Relaxed crystal structures

Ti3V2N3 (I4/mmm), relaxed in r2SCAN:
{"group": "I4/mmm", "cell": {"a": 3.015, "c": 18.557}, "sites": [["Ti", "2a", 0, 0, 0], ["Ti", "4e", 0, 0, 0.3836], ["V", "4e", 0, 0, 0.2186], ["N", "2b", 0, 0, 0.5], ["N", "4e", 0, 0, 0.1114]]}
